Relaxed structures: Zr4GaSi

In Zr4GaSi, a fraction x of the Zr atoms was replaced by Hf. Every composition used one cell of 6 atoms with 4 of these sites, and the atoms and the lattice relaxed.

Zr4GaSi (I422), relaxed in OFR2 (VASP):
{"group": "I422", "cell": {"a": 6.617, "c": 5.344}, "sites": [["Ga", "2a", 0, 0, 0], ["Si", "2b", 0, 0, 0.5], ["Zr", "8j", 0.1557, 0.3443, 0.75]]}

Zr4GaSi (I422), relaxed in HISS (our DFT code):
{"group": "I422", "cell": {"a": 6.686, "c": 5.321}, "sites": [["Ga", "2a", 0, 0, 0], ["Si", "2b", 0, 0, 0.5], ["Zr", "8j", 0.1554, 0.3446, 0.75]]}

HfZr3GaSi (C2), relaxed in PBEsol (our DFT code):
{"group": "C2", "cell": {"a": 5.306, "b": 9.331, "c": 5.339, "beta": 119.77}, "sites": [["Ga", "2a", 0, 0, 0], ["Hf", "2b", 0, 0.9063, 0.5], ["Si", "2a", 0, 0.4998, 0], ["Zr", "2b", 0, 0.5936, 0.5], ["Zr", "4c", 0.1547, 0.2501, 0.8091]]}

HfZr3GaSi (C2), relaxed in r2SCAN+SOC (our DFT code):
{"group": "C2", "cell": {"a": 5.333, "b": 9.439, "c": 5.392, "beta": 119.61}, "sites": [["Ga", "2a", 0, 0.9999, 0], ["Hf", "2b", 0, 0.9064, 0.5], ["Si", "2a", 0, 0.4997, 0], ["Zr", "2b", 0, 0.5937, 0.5], ["Zr", "4c", 0.1549, 0.2501, 0.8092]]}

HfZr3GaSi (C2), relaxed in HISS (our DFT code):
{"group": "C2", "cell": {"a": 5.292, "b": 9.463, "c": 5.404, "beta": 119.26}, "sites": [["Ga", "2a", 0, 0.0003, 0], ["Hf", "2b", 0, 0.9053, 0.5], ["Si", "2a", 0, 0.5001, 0], ["Zr", "2b", 0, 0.5937, 0.5], ["Zr", "4c", 0.1551, 0.2503, 0.8096]]}

Hf2Zr2GaSi (C2), relaxed in PBEsol (our DFT code):
{"group": "C2", "cell": {"a": 8.422, "b": 6.576, "c": 5.267, "beta": 128.67}, "sites": [["Ga", "2a", 0, 0.9999, 0], ["Hf", "4c", 0.1552, 0.3444, 0.9055], ["Si", "2b", 0, 0.0003, 0.5], ["Zr", "4c", 0.1558, 0.6555, 0.406]]}

Hf2Zr2GaSi (C2), relaxed in r2SCAN+SOC (our DFT code):
{"group": "C2", "cell": {"a": 8.491, "b": 6.645, "c": 5.291, "beta": 128.51}, "sites": [["Ga", "2a", 0, 0, 0], ["Hf", "4c", 0.1553, 0.3443, 0.9056], ["Si", "2b", 0, 0.0006, 0.5], ["Zr", "4c", 0.1557, 0.6554, 0.4061]]}

Hf2Zr2GaSi (C2), relaxed in OFR2 (VASP):
{"group": "C2", "cell": {"a": 8.436, "b": 6.598, "c": 5.264, "beta": 128.56}, "sites": [["Ga", "2a", 0, 0.0002, 0], ["Hf", "4c", 0.1555, 0.3441, 0.9057], ["Si", "2b", 0, 0.0006, 0.5], ["Zr", "4c", 0.1557, 0.6554, 0.406]]}

Hf2Zr2GaSi (C2), relaxed in HISS (our DFT code):
{"group": "C2", "cell": {"a": 8.493, "b": 6.673, "c": 5.263, "beta": 128.22}, "sites": [["Ga", "2a", 0, 0.9993, 0], ["Hf", "4c", 0.1542, 0.345, 0.9045], ["Si", "2b", 0, 0.9998, 0.5], ["Zr", "4c", 0.156, 0.6554, 0.4064]]}

Hf2Zr2GaSi (C2), relaxed in HSE06 (our DFT code):
{"group": "C2", "cell": {"a": 8.503, "b": 6.674, "c": 5.279, "beta": 128.3}, "sites": [["Ga", "2a", 0, 0.9993, 0], ["Hf", "4c", 0.1543, 0.345, 0.9046], ["Si", "2b", 0, 0.9998, 0.5], ["Zr", "4c", 0.1559, 0.6554, 0.4062]]}

Hf3ZrGaSi (C2), relaxed in PBEsol (our DFT code):
{"group": "C2", "cell": {"a": 5.233, "b": 9.268, "c": 5.339, "beta": 119.32}, "sites": [["Ga", "2a", 0, 0.0001, 0], ["Hf", "2b", 0, 0.9047, 0.5], ["Hf", "4c", 0.1563, 0.2502, 0.812], ["Si", "2a", 0, 0.4999, 0], ["Zr", "2b", 0, 0.595, 0.5]]}

Hf3ZrGaSi (C2), relaxed in r2SCAN+SOC (our DFT code):
{"group": "C2", "cell": {"a": 5.256, "b": 9.351, "c": 5.383, "beta": 119.2}, "sites": [["Ga", "2a", 0, 0, 0], ["Hf", "2b", 0, 0.9048, 0.5], ["Hf", "4c", 0.1562, 0.2502, 0.8118], ["Si", "2a", 0, 0.4997, 0], ["Zr", "2b", 0, 0.5949, 0.5]]}

Hf3ZrGaSi (C2), relaxed in HISS (our DFT code):
{"group": "C2", "cell": {"a": 5.238, "b": 9.407, "c": 5.392, "beta": 119.0}, "sites": [["Ga", "2a", 0, 0.0004, 0], ["Hf", "2b", 0, 0.904, 0.5], ["Hf", "4c", 0.1556, 0.2504, 0.8105], ["Si", "2a", 0, 0.5001, 0], ["Zr", "2b", 0, 0.5947, 0.5]]}

Hf4GaSi (I422), relaxed in PBEsol (our DFT code):
{"group": "I422", "cell": {"a": 6.563, "c": 5.198}, "sites": [["Ga", "2a", 0, 0, 0], ["Hf", "8j", 0.1553, 0.3447, 0.75], ["Si", "2b", 0, 0, 0.5]]}

Hf4GaSi (I422), relaxed in r2SCAN+SOC (our DFT code):
{"group": "I422", "cell": {"a": 6.615, "c": 5.22}, "sites": [["Ga", "2a", 0, 0, 0], ["Hf", "8j", 0.1553, 0.3447, 0.75], ["Si", "2b", 0, 0, 0.5]]}

Hf4GaSi (I422), relaxed in OFR2 (VASP):
{"group": "I422", "cell": {"a": 6.569, "c": 5.192}, "sites": [["Ga", "2a", 0, 0, 0], ["Hf", "8j", 0.1554, 0.3446, 0.75], ["Si", "2b", 0, 0, 0.5]]}

Hf4GaSi (I422), relaxed in HISS (our DFT code):
{"group": "I422", "cell": {"a": 6.648, "c": 5.212}, "sites": [["Ga", "2a", 0, 0, 0], ["Hf", "8j", 0.1548, 0.3452, 0.75], ["Si", "2b", 0, 0, 0.5]]}

Hf4GaSi (I422), relaxed in HSE06 (our DFT code):
{"group": "I422", "cell": {"a": 6.656, "c": 5.229}, "sites": [["Ga", "2a", 0, 0, 0], ["Hf", "8j", 0.1548, 0.3452, 0.75], ["Si", "2b", 0, 0, 0.5]]}
